Relaxed structures from a DFT study of an O vacancy near the interface of amorphous HfO2 on amorphous InGa3Zn2O8

They can include metastable forms and reference structures, such as a clean host or a free molecule. Learned potentials proposed many of the starting structures, and made any amorphous part.

A periodic cell (Ga30Hf40In10O159Zn20, charge +1, net moment 1 μB), relaxed in r2SCAN:
259
Lattice="11 0 0 0 11 0 0 0 25.96" pbc="T T T"
Ga 0.93 4.998 0.11
O 0.64 1.347 0.295
Ga 1.778 9.245 0.499
O 0.7 7.776 0.586
O 4.19 10.986 0.619
O 4.544 5.736 0.717
O 3.468 8.451 0.86
Zn 4.747 1.871 0.977
In 9.729 2.524 1.053
O 10.247 5.664 1.056
O 7.66 9.984 1.288
Zn 7.273 0.888 1.687
O 1.848 5.469 1.686
O 7.187 5.846 1.725
O 9.123 7.803 1.842
Zn 7.042 7.959 1.768
In 9.738 9.933 1.81
O 0.972 10.298 1.834
Ga 1.369 1.272 2.081
O 3.124 2.011 2.142
O 6.215 2.592 2.118
Ga 4.47 9.772 2.058
Zn 5.735 4.539 2.176
Ga 0.536 6.712 2.297
O 9.32 0.926 2.437
O 0.546 2.998 2.379
In 3.485 6.75 2.447
O 8.85 3.661 2.604
Ga 8.868 5.502 2.579
Zn 2.627 3.811 2.7
O 5.221 8.078 2.825
O 5.726 0.051 2.939
O 1.697 7.882 3.061
O 4.228 4.891 3.368
O 3.303 10.162 3.425
O 10.562 5.806 3.598
Zn 4.021 0.999 3.691
Zn 7.53 2.752 3.68
Ga 1.482 9.666 3.691
Ga 0.164 4.048 3.895
O 10.216 9.604 3.903
O 1.137 0.697 3.997
O 8.128 6.144 4.227
Ga 6.722 10.662 4.425
In 10.063 0.815 4.506
O 1.893 4.27 4.54
In 9.073 7.965 4.538
O 7.115 8.892 4.586
Ga 5.441 7.905 4.69
O 3.431 6.902 4.838
O 7.985 1.011 4.898
O 10.232 2.967 5.046
O 6.531 3.628 5.023
O 3.659 1.963 5.25
Ga 3.456 5.057 5.163
Ga 7.198 5.222 5.523
O 1.573 9.292 5.541
O 5.882 6.466 5.701
O 5.866 0.225 5.95
In 1.88 1.223 6.007
Ga 2.742 8.032 6.108
Zn 5.043 2.909 6.156
O 4.559 8.701 6.303
O 10.807 0.325 6.525
O 9.738 7.917 6.488
Zn 0.033 9.32 6.727
Ga 7.442 1.087 6.769
Ga 10.442 3.407 6.823
O 4.066 4.539 6.835
Ga 4.729 10.381 7.101
O 7.934 5.195 7.231
O 1.054 2.647 7.312
O 10.528 5.16 7.297
Zn 5.642 7.246 7.409
O 3.01 10.994 7.381
O 6.308 2.33 7.541
O 9.088 2.314 7.574
Ga 9.109 6.619 7.636
O 2.021 7.473 7.707
O 8.329 10.751 7.771
Ga 9.939 0.636 8.218
O 7.393 7.65 8.237
Zn 0.92 5.909 8.276
O 5.786 10.423 8.585
In 7.684 3.615 8.66
O 0.378 9.873 8.673
Ga 4.204 4.675 8.775
O 4.539 6.668 8.881
Ga 7.44 9.431 8.855
Ga 2.201 10.357 8.919
Zn 1.766 2.667 9.023
O 3.771 2.872 9.139
Zn 5.47 1.523 9.157
O 10.197 6.926 9.216
Ga 2.847 7.413 9.445
O 6.012 4.635 9.583
O 2.36 5.489 9.59
O 3.471 9.195 9.585
O 1.962 0.795 9.998
Ga 10.709 8.722 10.022
O 9.913 1.036 10.062
O 7.174 2.053 10.072
O 8.935 9.361 10.141
In 6.327 6.661 10.181
O 8.857 4.177 10.444
O 6.417 8.855 10.489
O 1.335 7.882 10.595
Ga 9.548 5.892 10.675
Ga 4.857 9.896 10.708
O 4.858 0.716 10.783
O 1.127 3.166 10.765
Ga 8.293 0.929 11.008
Zn 0.493 0.485 11.168
In 3.346 2.025 11.194
O 8.145 6.881 11.199
Ga 1.845 4.84 11.396
Zn 7.208 3.476 11.535
O 3.548 4.063 11.662
O 10.978 5.359 11.68
Ga 7.944 8.817 11.697
O 5.099 6.72 11.877
O 0.091 9.648 11.866
In 10.263 3.146 11.983
O 7.676 10.694 12.226
O 4.502 9.393 12.425
O 8.349 2.108 12.5
Ga 4.742 5.093 12.506
Ga 1.15 8.094 12.493
O 2.112 6.384 12.806
O 0.024 1.327 12.878
O 2.872 1.016 12.962
O 6.218 4.115 12.976
Zn 5.691 8.084 13.218
O 1.328 3.803 13.327
O 10.593 7.467 13.413
O 7.591 8.275 13.401
Zn 10.37 10.42 13.483
Zn 3.451 10.267 13.662
O 9.727 4.203 13.786
Hf 0.239 5.57 13.834
Hf 7.423 0.819 14.08
Hf 1.616 2.046 14.083
O 2.116 8.659 14.087
O 4.278 5.27 14.351
Zn 8.936 7.536 14.549
O 5.745 2.026 14.708
Hf 3.182 6.956 14.7
O 8.899 10.68 14.752
Hf 5.683 4.019 15.029
O 4.924 7.973 15.004
O 0.446 10.67 15.113
O 8.511 2.147 15.333
O 1.647 5.718 15.325
O 6.115 10.625 15.311
O 3.091 2.529 15.523
O 7.276 5.081 15.571
O 10.05 5.978 15.591
O 3.275 10.633 15.565
Hf 9.084 4.121 15.745
O 0.513 2.074 15.793
Hf 9.95 0.826 16.12
Hf 4.62 1.005 16.118
O 7.971 7.924 16.195
Hf 1.581 9.45 16.181
Hf 6.178 8.874 16.459
O 2.703 7.664 16.621
O 10.987 8.108 16.765
O 5.413 3.914 17.031
O 10.94 4.08 16.993
Hf 0.644 6.187 17.021
Hf 1.844 2.945 17.169
O 5.952 1.169 17.643
O 5.469 7.18 17.553
O 10.111 10.386 17.563
O 8.421 4.279 17.68
Hf 6.836 5.637 17.78
Hf 9.151 8.498 17.802
O 3.494 1.848 17.926
O 9.525 1.83 17.903
O 2.212 10.045 17.95
O 2.173 4.823 17.958
O 4.965 9.685 18.024
O 7.502 9.7 17.967
Hf 3.672 8.093 18.445
O 1.043 1.698 18.6
O 8.231 6.841 18.69
Hf 5.3 2.818 18.788
Hf 10.016 3.655 18.841
O 10.735 5.781 18.855
O 1.657 7.535 19.043
Hf 10.123 0.443 19.286
Hf 6.428 10.928 19.261
Hf 2.653 0.467 19.365
O 6.062 4.769 19.401
O 3.84 6.443 19.675
O 10.123 8.448 19.67
O 6.936 2.064 19.799
Hf 1.804 5.623 19.832
O 4.621 0.888 20.032
O 0.726 3.916 20.208
O 8.833 4.518 20.23
O 3.217 9.362 20.213
O 8.425 10.791 20.198
O 0.765 10.719 20.264
O 4.217 3.396 20.418
Hf 9.465 6.478 20.431
O 9.847 2.122 20.505
Hf 0.985 8.715 20.626
O 6.175 9.744 21.036
Hf 4.793 5.269 21.12
O 2.332 1.644 21.175
Hf 7.679 3.202 21.288
O 0.424 6.683 21.263
O 8.044 7.668 21.304
Hf 0.56 2.45 21.532
O 2.684 5.415 21.675
Hf 8.112 9.584 21.831
Hf 4.379 8.995 21.901
Hf 4.233 1.968 21.976
O 6.67 4.853 21.962
O 5.314 7.134 22.018
O 2.246 8.246 22.294
O 10.484 9.236 22.294
O 9.132 5.719 22.429
O 6.268 2.085 22.491
O 4.165 10.929 22.523
O 4.288 3.914 22.886
Hf 7.247 6.634 22.92
O 8.717 2.882 23.002
Hf 1.688 6.473 22.99
O 0.523 3.714 23.096
O 0.333 1.12 23.246
O 7.288 8.659 23.527
O 8.672 10.814 23.469
Hf 10.667 10.355 23.848
Hf 9.61 4.493 23.94
O 4.283 8.9 24.019
O 3.132 1.686 24.064
O 3.163 6.305 24.343
Hf 7.139 2.155 24.392
O 5.829 5.907 24.453
O 0.219 6.075 24.54
Hf 3.862 10.825 24.546
O 6.019 0.266 24.66
Hf 1.277 2.317 24.652
O 8.492 6.36 24.726
Hf 4.22 4.447 24.759
O 1.732 10.094 24.815
Hf 7.477 9.986 25.14
O 8.09 3.813 25.221
O 5.462 2.958 25.383
O 2.356 3.922 25.418
Hf 4.652 7.418 25.353
O 9.694 9.35 25.45
O 10.739 3.597 25.504
O 8.238 1.164 25.819
Zn 7.123 5.343 25.85
Hf 9.861 7.303 25.854
O 6.322 8.355 25.923

A periodic cell (Ga30Hf40In10O159Zn20, charge +2), relaxed in r2SCAN:
259
Lattice="11 0 0 0 11 0 0 0 25.96" pbc="T T T"
Ga 0.891 4.914 0.157
O 0.642 1.357 0.389
Ga 1.801 9.232 0.539
O 0.736 7.75 0.598
O 4.275 10.999 0.625
O 4.563 5.747 0.703
O 3.501 8.463 0.879
Zn 4.748 1.898 0.958
In 9.75 2.478 1.093
O 10.264 5.638 1.088
O 7.77 9.982 1.195
Zn 7.271 0.863 1.639
O 1.871 5.444 1.695
O 7.217 5.852 1.706
Zn 7.07 7.965 1.718
In 9.794 9.929 1.815
O 9.154 7.811 1.865
O 0.99 10.277 1.877
Ga 4.519 9.77 2.046
Ga 1.398 1.286 2.13
O 6.205 2.589 2.128
Zn 5.758 4.54 2.134
O 3.154 2.01 2.17
Ga 0.577 6.698 2.301
O 0.573 3.016 2.425
In 3.523 6.744 2.421
O 9.334 0.897 2.479
O 8.848 3.636 2.612
Ga 8.886 5.47 2.573
Zn 2.658 3.814 2.719
O 5.264 8.076 2.822
O 5.809 0.026 2.929
O 1.741 7.869 3.066
O 4.268 4.899 3.364
O 3.356 10.17 3.42
O 10.585 5.818 3.615
Zn 4.087 1 3.687
Zn 7.519 2.732 3.672
Ga 1.541 9.654 3.699
Ga 0.208 4.069 3.934
O 10.219 9.591 3.923
O 1.163 0.686 4.019
O 8.146 6.12 4.217
Ga 6.772 10.636 4.433
In 10.087 0.808 4.52
In 9.107 7.929 4.512
O 1.938 4.289 4.565
O 7.152 8.868 4.594
Ga 5.469 7.886 4.683
O 3.482 6.915 4.833
O 8.014 0.996 4.913
O 6.557 3.608 5.039
O 10.274 2.962 5.059
Ga 3.51 5.073 5.161
O 3.687 1.944 5.252
Ga 7.225 5.204 5.522
O 1.608 9.28 5.542
O 5.912 6.45 5.699
O 5.883 0.216 5.931
In 1.911 1.211 6.014
Ga 2.78 8.024 6.116
Zn 5.059 2.899 6.166
O 4.597 8.692 6.303
O 10.833 0.306 6.522
O 9.769 7.887 6.465
Zn 0.056 9.296 6.718
Ga 7.454 1.07 6.774
Ga 10.467 3.391 6.839
O 4.098 4.535 6.832
Ga 4.756 10.373 7.095
O 7.969 5.182 7.225
O 1.074 2.615 7.321
O 10.559 5.142 7.31
Zn 5.673 7.23 7.408
O 3.033 10.976 7.376
O 6.328 2.317 7.54
O 9.108 2.297 7.57
Ga 9.133 6.612 7.635
O 2.048 7.462 7.704
O 8.354 10.728 7.749
Ga 9.956 0.616 8.208
O 7.421 7.643 8.225
Zn 0.942 5.902 8.294
O 5.823 10.432 8.564
In 7.705 3.603 8.658
O 0.4 9.857 8.663
Ga 4.223 4.669 8.778
O 4.559 6.66 8.87
Ga 7.458 9.422 8.851
Ga 2.224 10.343 8.921
Zn 1.794 2.659 9.029
O 3.795 2.866 9.139
Zn 5.487 1.516 9.161
O 10.218 6.921 9.21
Ga 2.87 7.402 9.452
O 6.033 4.632 9.564
O 2.385 5.479 9.598
O 3.499 9.185 9.576
O 1.981 0.783 9.991
O 9.925 1.013 10.042
Ga 10.73 8.718 10.027
O 7.189 2.049 10.067
O 8.95 9.348 10.132
In 6.336 6.652 10.185
O 8.871 4.177 10.428
O 6.424 8.852 10.477
O 1.357 7.874 10.594
Ga 9.563 5.889 10.674
Ga 4.862 9.883 10.731
O 4.869 0.702 10.777
O 1.131 3.153 10.756
Ga 8.312 0.929 11.007
Zn 0.504 0.48 11.155
In 3.361 2.006 11.21
O 8.156 6.877 11.183
Ga 1.849 4.815 11.414
Zn 7.217 3.474 11.534
O 3.557 4.046 11.668
O 10.987 5.353 11.679
Ga 7.952 8.815 11.689
O 5.079 6.728 11.853
O 0.111 9.637 11.859
In 10.266 3.154 11.992
O 7.688 10.689 12.213
O 4.496 9.389 12.441
O 8.357 2.111 12.489
Ga 4.731 5.106 12.507
Ga 1.16 8.079 12.502
O 0.009 1.315 12.847
O 2.118 6.377 12.827
O 2.866 0.979 12.962
O 6.237 4.16 12.955
Zn 5.687 8.074 13.218
O 1.319 3.791 13.305
O 10.589 7.454 13.398
O 7.587 8.258 13.383
Zn 10.411 10.399 13.492
Zn 3.435 10.235 13.701
O 9.727 4.207 13.79
Hf 0.242 5.567 13.851
Hf 7.425 0.8 14.08
Hf 1.59 2.02 14.061
O 2.101 8.653 14.116
O 4.294 5.284 14.354
Zn 8.914 7.489 14.533
O 5.75 2.046 14.661
Hf 3.172 6.956 14.73
O 8.93 10.67 14.737
Hf 5.719 4.038 15.007
O 4.909 7.986 14.999
O 0.524 10.729 15.102
O 8.495 2.138 15.32
O 6.107 10.634 15.3
O 1.647 5.693 15.356
O 3.066 2.525 15.478
O 7.303 5.083 15.579
O 10.048 5.981 15.597
O 3.293 10.615 15.618
O 0.459 2.149 15.746
Hf 9.108 4.106 15.763
Hf 9.961 0.838 16.096
Hf 4.607 1.05 16.069
O 7.93 7.916 16.164
Hf 1.577 9.473 16.252
Hf 6.148 8.866 16.469
O 2.697 7.678 16.645
O 10.992 8.113 16.726
O 5.408 3.913 17.008
O 10.931 4.101 17.006
Hf 1.83 3.01 17.113
Hf 0.655 6.201 17.06
O 5.46 7.148 17.533
O 10.198 10.382 17.517
O 5.894 1.181 17.613
O 8.424 4.259 17.692
Hf 9.141 8.509 17.73
Hf 6.833 5.616 17.777
O 9.511 1.818 17.877
O 3.462 1.905 17.889
O 7.532 9.767 17.878
O 2.152 4.827 17.977
O 4.998 9.608 18.132
O 2.268 10.007 18.057
Hf 3.664 8.027 18.501
O 1.027 1.776 18.56
O 8.228 6.853 18.652
Hf 5.257 2.841 18.78
Hf 10.026 3.646 18.856
O 10.726 5.742 18.877
O 1.627 7.485 19.026
Hf 6.415 10.938 19.195
Hf 10.083 0.428 19.254
Hf 2.591 0.588 19.32
O 6.08 4.737 19.409
O 3.833 6.32 19.596
O 10.134 8.422 19.554
O 6.88 2.062 19.79
Hf 1.783 5.612 19.889
O 4.551 0.888 20.006
O 8.396 10.801 20.13
O 8.828 4.515 20.237
O 0.758 10.746 20.219
O 0.723 3.902 20.301
O 4.149 3.427 20.405
Hf 9.435 6.48 20.403
O 9.826 2.103 20.471
O 3.164 9.043 20.479
Hf 0.879 8.722 20.614
O 6.208 9.802 20.957
Hf 4.755 5.291 21.139
O 2.295 1.633 21.183
Hf 7.621 3.225 21.262
O 0.391 6.703 21.261
O 8.042 7.69 21.287
Hf 0.501 2.377 21.557
O 2.69 5.714 21.737
Hf 8.174 9.637 21.82
Hf 4.606 9.088 21.882
Hf 4.186 1.998 21.975
O 6.642 4.877 21.965
O 5.326 7.155 21.955
O 10.232 9.347 21.961
O 9.119 5.726 22.438
O 6.213 2.145 22.494
O 4.235 10.991 22.547
O 1.402 8.567 22.808
O 4.195 3.96 22.869
Hf 7.237 6.665 22.889
O 8.69 2.856 22.96
O 0.465 3.595 23.139
Hf 1.547 6.612 23.105
O 0.377 0.964 23.256
O 7.154 8.722 23.442
O 8.761 10.736 23.492
Hf 10.91 10.086 23.677
Hf 9.581 4.457 23.909
O 4.235 8.905 23.964
O 3.114 1.692 24.069
Hf 7.101 2.209 24.386
O 5.765 5.95 24.406
O 3.069 6.357 24.404
O 0.164 6.015 24.568
Hf 3.88 10.847 24.554
O 6.079 0.289 24.66
Hf 1.234 2.232 24.671
Hf 4.144 4.481 24.749
O 8.447 6.488 24.721
O 1.844 10.191 24.931
O 7.998 3.92 25.107
Hf 7.541 9.997 25.051
Hf 4.643 7.456 25.317
O 9.845 9.274 25.329
O 5.406 2.998 25.375
O 2.308 3.879 25.421
O 10.678 3.553 25.515
Zn 7.076 5.442 25.806
O 8.236 1.293 25.851
Hf 9.866 7.285 25.874
O 6.314 8.381 25.905

A periodic cell (Ga30Hf40In10O159Zn20), relaxed in r2SCAN:
259
Lattice="11 0 0 0 11 0 0 0 25.96" pbc="T T T"
Ga 0.923 4.995 0.11
O 0.659 1.351 0.287
Ga 1.778 9.248 0.492
O 0.706 7.774 0.567
O 4.191 10.992 0.608
O 4.538 5.744 0.688
O 3.472 8.459 0.842
Zn 4.759 1.873 0.988
O 10.258 5.663 1.044
In 9.739 2.525 1.059
O 7.663 9.988 1.275
Zn 7.287 0.888 1.693
O 1.855 5.468 1.678
O 7.182 5.843 1.731
O 9.113 7.799 1.8
Zn 7.04 7.964 1.768
In 9.74 9.929 1.817
O 0.978 10.301 1.823
Ga 1.379 1.269 2.082
O 3.132 2.015 2.138
O 6.235 2.584 2.115
Ga 4.47 9.776 2.053
Zn 5.778 4.519 2.247
Ga 0.546 6.712 2.292
O 9.318 0.929 2.434
O 0.552 2.998 2.372
In 3.495 6.747 2.438
O 8.858 3.671 2.599
Ga 8.874 5.513 2.581
Zn 2.633 3.811 2.7
O 5.223 8.078 2.814
O 5.724 0.049 2.932
O 1.71 7.886 3.041
O 4.231 4.894 3.363
O 3.301 10.162 3.419
O 10.572 5.808 3.589
Zn 4.024 0.996 3.693
Zn 7.565 2.735 3.692
Ga 1.481 9.664 3.692
Ga 0.165 4.046 3.892
O 10.235 9.598 3.897
O 1.145 0.7 3.993
O 8.139 6.15 4.228
Ga 6.72 10.666 4.424
In 10.072 0.807 4.515
O 1.896 4.268 4.536
In 9.07 7.978 4.569
O 7.109 8.895 4.587
Ga 5.436 7.909 4.688
O 3.429 6.901 4.839
O 7.987 1.016 4.901
O 10.227 2.971 5.043
O 6.524 3.643 4.99
O 3.669 1.973 5.244
Ga 3.458 5.056 5.166
Ga 7.202 5.226 5.517
O 1.574 9.285 5.543
O 5.882 6.468 5.697
O 5.87 0.222 5.959
In 1.889 1.238 6.009
Zn 5.057 2.915 6.144
Ga 2.741 8.027 6.115
O 4.557 8.698 6.314
O 10.817 0.335 6.54
O 9.735 7.933 6.519
Zn 0.041 9.331 6.737
Ga 7.445 1.086 6.773
Ga 10.445 3.412 6.821
O 4.072 4.538 6.84
Ga 4.73 10.38 7.106
O 7.924 5.199 7.234
O 1.07 2.679 7.306
O 10.522 5.17 7.294
O 3.014 0.003 7.389
Zn 5.642 7.245 7.408
O 6.311 2.337 7.539
O 9.098 2.321 7.585
Ga 9.109 6.616 7.643
O 2.022 7.472 7.719
O 8.329 10.758 7.791
Ga 9.942 0.645 8.232
Zn 0.924 5.905 8.269
O 7.388 7.647 8.255
O 5.781 10.422 8.601
In 7.688 3.617 8.658
O 0.381 9.874 8.689
Ga 4.209 4.669 8.777
O 4.543 6.66 8.887
Ga 7.441 9.432 8.865
Ga 2.204 10.357 8.922
Zn 1.762 2.661 9.025
O 3.772 2.867 9.149
Zn 5.468 1.519 9.154
O 10.198 6.921 9.228
Ga 2.85 7.41 9.453
O 6.015 4.624 9.615
O 2.359 5.486 9.598
O 3.471 9.193 9.598
O 1.966 0.793 10.01
Ga 10.711 8.712 10.023
O 9.91 1.043 10.085
O 7.174 2.048 10.069
In 6.331 6.661 10.181
O 8.939 9.357 10.155
O 8.859 4.172 10.459
O 6.42 8.855 10.504
O 1.338 7.879 10.609
Ga 9.547 5.889 10.681
Ga 4.86 9.899 10.708
O 4.873 0.72 10.801
O 1.119 3.162 10.77
Ga 8.282 0.924 11.014
Zn 0.492 0.481 11.175
In 3.351 2.022 11.196
O 8.145 6.875 11.217
Ga 1.84 4.835 11.39
Zn 7.184 3.477 11.518
O 3.539 4.06 11.677
O 10.981 5.361 11.688
Ga 7.947 8.809 11.706
O 5.098 6.721 11.882
O 0.096 9.65 11.882
In 10.247 3.139 11.973
O 7.678 10.688 12.239
O 4.501 9.395 12.429
O 8.323 2.107 12.509
Ga 4.738 5.094 12.505
Ga 1.149 8.096 12.5
O 2.114 6.388 12.82
O 0.013 1.33 12.888
O 2.866 1.015 12.967
O 6.214 4.115 12.979
Zn 5.688 8.086 13.218
O 1.33 3.805 13.335
O 10.595 7.467 13.425
O 7.587 8.274 13.413
Zn 10.359 10.419 13.486
Zn 3.448 10.269 13.662
O 9.728 4.197 13.788
Hf 0.24 5.566 13.834
Hf 7.418 0.823 14.077
Hf 1.608 2.047 14.08
O 2.115 8.662 14.098
O 4.277 5.268 14.357
Zn 8.935 7.53 14.552
O 5.739 2.026 14.708
Hf 3.178 6.952 14.7
O 8.892 10.681 14.758
Hf 5.684 4.019 15.025
O 4.92 7.971 15.007
O 0.438 10.667 15.119
O 8.505 2.148 15.337
O 1.645 5.714 15.331
O 6.106 10.625 15.314
O 3.085 2.526 15.527
O 7.276 5.082 15.57
O 10.048 5.977 15.595
O 3.271 10.634 15.567
Hf 9.083 4.12 15.744
O 0.508 2.073 15.795
Hf 9.945 0.826 16.122
Hf 4.615 1.006 16.119
O 7.967 7.92 16.198
Hf 1.58 9.448 16.178
Hf 6.174 8.874 16.456
O 2.698 7.66 16.624
O 10.983 8.11 16.765
O 5.413 3.912 17.029
O 10.938 4.079 16.994
Hf 0.642 6.189 17.023
Hf 1.84 2.944 17.168
O 5.949 1.169 17.641
O 5.465 7.179 17.554
O 10.102 10.386 17.564
O 8.417 4.279 17.679
Hf 6.833 5.636 17.779
Hf 9.146 8.498 17.803
O 3.492 1.85 17.927
O 9.522 1.83 17.904
O 2.208 10.045 17.948
O 2.172 4.822 17.956
O 4.961 9.684 18.021
O 7.497 9.699 17.966
Hf 3.669 8.092 18.444
O 1.04 1.691 18.596
O 8.227 6.84 18.688
Hf 5.298 2.818 18.788
Hf 10.012 3.655 18.84
O 10.73 5.78 18.851
O 1.653 7.533 19.038
Hf 10.123 0.443 19.286
Hf 6.426 10.929 19.261
Hf 2.653 0.466 19.366
O 6.057 4.771 19.398
O 3.836 6.443 19.675
O 10.12 8.447 19.667
O 6.936 2.065 19.794
Hf 1.802 5.622 19.831
O 4.621 0.887 20.027
O 0.724 3.913 20.197
O 8.83 4.517 20.226
O 3.213 9.362 20.209
O 8.424 10.792 20.192
O 0.764 10.718 20.264
O 4.218 3.394 20.419
Hf 9.463 6.477 20.431
O 9.845 2.122 20.502
Hf 0.984 8.713 20.625
O 6.174 9.744 21.031
Hf 4.79 5.268 21.125
O 2.331 1.647 21.167
Hf 7.677 3.202 21.288
O 0.423 6.679 21.256
O 8.041 7.665 21.296
Hf 0.559 2.451 21.53
O 2.679 5.405 21.67
Hf 8.111 9.581 21.825
Hf 4.376 8.995 21.899
Hf 4.229 1.972 21.983
O 6.67 4.854 21.956
O 5.313 7.135 22.011
O 2.245 8.24 22.286
O 10.489 9.231 22.283
O 9.132 5.72 22.423
O 6.266 2.086 22.481
O 4.162 10.93 22.512
O 4.293 3.922 22.888
Hf 7.248 6.633 22.922
O 8.717 2.884 22.996
Hf 1.687 6.464 22.99
O 0.523 3.718 23.084
O 0.333 1.123 23.237
O 8.677 10.812 23.448
O 7.291 8.659 23.517
Hf 10.672 10.352 23.837
Hf 9.605 4.497 23.942
O 3.134 1.687 24.044
O 4.282 8.904 24.008
O 3.17 6.312 24.323
Hf 7.136 2.157 24.39
O 5.836 5.909 24.442
O 0.219 6.066 24.526
Hf 3.863 10.826 24.542
O 6.017 0.263 24.642
Hf 1.28 2.318 24.645
O 8.492 6.354 24.721
Hf 4.224 4.454 24.77
O 1.729 10.095 24.799
Hf 7.482 9.993 25.134
O 8.08 3.818 25.21
Hf 4.656 7.423 25.349
O 5.459 2.953 25.374
O 2.353 3.928 25.403
O 9.695 9.348 25.422
O 10.735 3.591 25.493
O 8.238 1.156 25.794
Hf 9.862 7.31 25.846
Zn 7.116 5.344 25.859
O 6.328 8.357 25.909
